Relaxed structures from a DFT study of Si on Hf's site in a stack of amorphous HfO2 between Ti3AlC(001) electrodes

They can include metastable forms and reference structures, such as a clean host or a free molecule. Learned potentials proposed many of the starting structures, and made any amorphous part.

A periodic cell (Al24C16Hf62O126SiTi56, net moment 0.7 μB), relaxed in r2SCAN:
285
Lattice="11.7866 0 0 0 11.7866 0 0.6227 -0.4848 26.7096" pbc="T T T"
Al 1.431 5.112 0.01
Ti 1.767 8.134 0.011
Al 7.401 11.096 0.018
Al 4.333 2.141 0.078
Al 10.17 2.456 0.052
Al 1.598 10.877 0.07
Al 7.36 5.157 0.24
Al 4.486 8.002 0.198
Ti 11.79 6.685 1.827
Ti 8.894 9.608 1.78
Ti 5.894 0.724 1.949
Ti 8.883 0.829 1.942
Ti 2.929 3.69 1.873
Ti 8.925 6.728 1.932
C 1.484 2.213 2.011
Ti 11.79 3.724 1.952
C 4.426 5.148 2.043
C 10.318 5.206 1.982
C 7.409 8.125 1.964
Ti 5.941 9.592 2.014
Ti 11.826 9.613 1.975
C 4.421 11.026 1.996
C 10.332 11.084 1.992
Ti 2.933 0.698 2.068
C 7.355 2.237 2.052
Ti 5.861 3.653 2.145
Ti 8.827 3.743 2.142
Ti 2.911 6.571 2.053
C 1.488 8.107 2.094
Ti 11.809 0.748 2.212
Ti 5.933 6.625 2.212
Ti 3.001 9.524 2.217
Ti 7.498 8.261 4.048
Ti 7.334 2.094 4.12
Al 4.413 2.192 4.106
Al 10.308 2.263 4.11
Ti 1.535 2.367 4.089
Ti 4.268 5.052 4.121
Al 1.452 5.158 4.104
Al 7.419 5.168 4.107
Ti 10.456 5.303 4.093
Ti 1.337 7.973 4.144
Al 4.435 8.09 4.104
Al 10.323 8.153 4.071
Ti 10.195 11.011 4.08
Al 1.455 11.051 4.127
Ti 4.557 11.115 4.104
Al 7.387 11.076 4.083
Ti 5.897 6.625 5.964
Ti 2.969 9.561 6.025
Ti 2.955 0.764 6.135
Ti 11.718 0.835 6.118
C 1.465 2.24 6.122
Ti 5.875 3.661 6.144
Ti 8.894 3.684 6.132
Ti 8.858 6.707 6.133
C 7.344 8.128 6.109
C 10.294 11.091 6.143
C 7.362 2.23 6.185
C 4.421 5.163 6.211
C 10.317 5.23 6.163
Ti 2.88 6.57 6.197
C 1.467 8.13 6.216
Ti 5.917 9.624 6.226
Ti 11.743 9.595 6.2
C 4.404 11.045 6.196
Ti 5.882 0.738 6.323
Ti 8.798 0.745 6.331
Ti 11.844 3.797 6.324
Ti 8.793 9.627 6.32
Ti 3.011 3.63 6.362
Ti 11.738 6.732 6.512
Al 7.366 5.206 7.942
Al 4.453 7.967 7.946
Al 1.462 11.124 7.951
Al 1.599 5.187 8.121
Al 4.391 2.041 8.209
Ti 1.464 2.142 8.169
Al 10.306 2.315 8.184
Ti 7.364 2.43 8.248
Ti 10.104 5.219 8.236
Ti 7.22 7.913 8.191
Al 10.074 8.246 8.212
Ti 1.739 8.505 8.239
Al 7.318 11.081 8.227
Ti 4.751 5.066 8.303
Ti 4.173 10.948 8.302
Ti 10.362 11.103 8.251
O 4.128 1.125 9.921
O 1.538 5.413 9.936
O 10.455 2.647 10.04
Hf 11.823 7.043 10.009
O 6.784 11.109 9.97
O 1.219 2.292 10.13
O 10.562 5.42 10.144
O 10.309 11.269 10.076
O 7.309 2.355 10.235
Hf 3.312 6.628 10.192
O 7.194 7.947 10.172
O 4.215 10.137 10.152
O 4.625 4.948 10.559
O 1.823 8.122 10.577
Hf 11.993 4.028 10.816
Hf 6.536 6.096 10.769
O 1.465 -0.139 10.861
Hf 11.385 0.839 10.929
Hf 5.991 0.929 10.957
Hf 5.916 9.434 11.005
Si 9.477 8.597 11.146
O 4.925 7.474 11.184
Hf 2.505 9.987 11.175
Hf 2.726 1.598 11.435
O 8.223 5.109 11.453
O 11.06 8.214 11.629
Hf 8.617 2.993 11.681
O 8.593 9.874 11.847
O 0.311 5.912 11.991
O 9.768 1.415 12.059
O 4.514 2.462 12.103
O 2.071 3.66 12.108
O 5.594 11.134 12.202
O 10.585 3.9 12.374
O 8.797 7.542 12.378
O 7.325 1.127 12.533
Hf 4.003 4.378 12.517
Hf 10.029 5.872 12.509
O 3.011 6.387 12.608
O 3.078 -0.059 12.71
O 0.945 1.565 12.66
O 3.844 9.242 12.667
O 11.15 11.355 12.686
O 6.346 8.562 12.828
O 1.298 9.558 12.901
O 5.682 5.592 13.023
Hf 1.034 7.543 13.011
Hf 9.163 11.531 12.964
O 7.57 3.456 13.332
Hf 4.663 7.519 13.425
Hf 1.155 11.472 13.627
Hf 4.626 10.812 13.946
O 11.135 6.995 14.042
Hf 7.971 8.645 13.954
Hf 1.123 3.069 14.078
O 9.665 9.858 14.25
O 9.131 5.481 14.39
Hf 6.875 1.823 14.47
O 3.061 3.978 14.472
O 6.986 10.455 14.492
O 8.754 0.877 14.621
Hf 7.009 4.962 14.628
O 4.942 0.926 14.705
O 11.292 2.292 14.779
O 1.993 7.604 14.805
O 5.562 3.428 14.902
O 6.934 7.169 14.948
O 2.127 1.526 15.043
O 4.694 8.973 15.091
O 2.766 10.719 15.191
O 0.767 4.906 15.273
O 4.339 6.553 15.338
O 12.043 11.116 15.397
Hf 10.705 5.845 15.706
Hf 3.924 2.512 15.768
O 8.061 3.12 15.777
Hf 2.61 5.662 15.875
Hf 9.876 1.904 16.015
Hf 10.673 9.754 15.967
Hf 2.866 8.87 16.098
O 8.664 8.929 16.332
Hf 7.643 10.804 16.384
O 6.82 0.852 16.456
O 10.325 3.945 16.635
O 9.636 11.458 16.56
O 6.683 5.19 16.679
Hf 5.822 7.527 16.69
O 11.172 7.779 16.671
Hf 1.714 0.075 16.851
O 3.541 4.304 16.978
O 9.231 6.216 17.072
O 6.213 9.656 17.197
O 1.415 9.779 17.284
O 11.56 1.04 17.381
Hf 8.467 4.353 17.418
O 2.072 7.058 17.363
O 2.275 2.063 17.459
O 4.967 2.345 17.61
O 3.698 -0.192 17.664
O 4.035 8.67 17.812
O 9.005 1.877 18.008
O 4.804 6.356 17.964
Hf 9.158 7.962 18.133
O 10.493 9.722 18.149
Hf 6.941 1.449 18.348
O 7.167 7.396 18.271
Hf 5.087 4.386 18.399
Hf 0.523 8.316 18.422
O 7.919 11.38 18.485
Hf 9.956 -0.003 18.608
Hf 0.581 2.454 18.709
O 7.038 3.478 18.718
Hf 4.988 10.325 18.696
O 1.682 0.269 19.136
Hf 3.548 1.46 19.061
O 11.84 4.315 19.116
O 8.975 4.924 19.319
Hf 3.371 7.092 19.258
O 10.759 7.231 19.413
O 5.478 0.482 19.492
O 10.903 1.56 19.83
O 3.563 5.169 19.779
O 1.532 7.42 19.909
O 2.056 2.728 20.01
O 8.54 8.541 19.997
O 4.814 2.971 20.105
O 6.117 5.327 20.122
O 0.504 9.673 20.073
O 6.24 9.568 20.162
O 3.615 9.974 20.245
Hf 10.685 5.321 20.269
Hf 6.774 7.365 20.288
O 9.415 11.399 20.649
Hf 7.674 4.062 20.689
O 4.727 7.606 20.681
O 7.683 1.895 20.776
Hf 1.886 10.97 20.938
O 3.476 0.869 21.118
Hf 9.658 1.518 21.346
O 8.102 6.106 21.424
Hf 8.058 9.998 21.354
O 9.688 3.665 21.455
Hf 11.63 8.342 21.512
Hf 5.391 1.504 21.58
Hf 4.534 4.777 21.551
O 0.854 0.724 21.813
O 11.315 6.23 21.938
Hf 4.857 9.456 21.902
Hf 1.913 2.441 21.984
O 6.183 11.285 22.063
O 6.274 3.481 22.217
O 6.89 8.388 22.248
O 9.828 8.881 22.275
O 3.724 3.143 22.51
O 0.582 3.835 22.604
O 3.062 5.642 22.64
O 1.375 7.706 22.579
O 0.669 10.093 22.611
O 3.225 10.55 22.741
O 5.684 6.026 22.837
O 10.535 1.648 23.108
Hf 7.533 6.599 23.297
O 4.055 8.263 23.349
O 8.365 10.708 23.273
Hf 1.118 5.82 23.423
O 5.135 1.323 23.64
Hf 10.411 3.795 23.579
O 8.416 4.628 23.66
Hf 12.096 0.204 23.777
O 2.168 1.526 23.897
Hf 2.121 9.021 23.904
Hf 6.885 -0.089 24.178
Hf 6.832 3.535 24.29
Hf 4.17 6.451 24.292
Hf 9.66 9.265 24.301
Hf 3.668 -0.008 24.595
O 7.691 1.766 24.596
O 11.289 5.287 24.599
O 5.3 10.534 24.593
Hf 3.519 3.007 24.724
O 4.968 4.443 24.655
O 8.39 7.706 24.693
O 10.709 10.908 24.681
O 2.209 7.093 24.806
O 11.315 8.207 24.753
O 2.196 4.528 24.877
O 1.76 10.887 24.899
O 10.288 3.076 25.385
O 11.935 1.033 25.677
Al 11.171 7.769 26.53
Ti 10.879 4.689 26.56
Ti 7.828 7.494 26.59
Ti 5.121 10.288 26.615
Ti 1.789 1.537 26.681
Ti 7.93 1.829 26.684
Ti 5.343 4.738 26.686
Ti 11.076 11.014 26.657
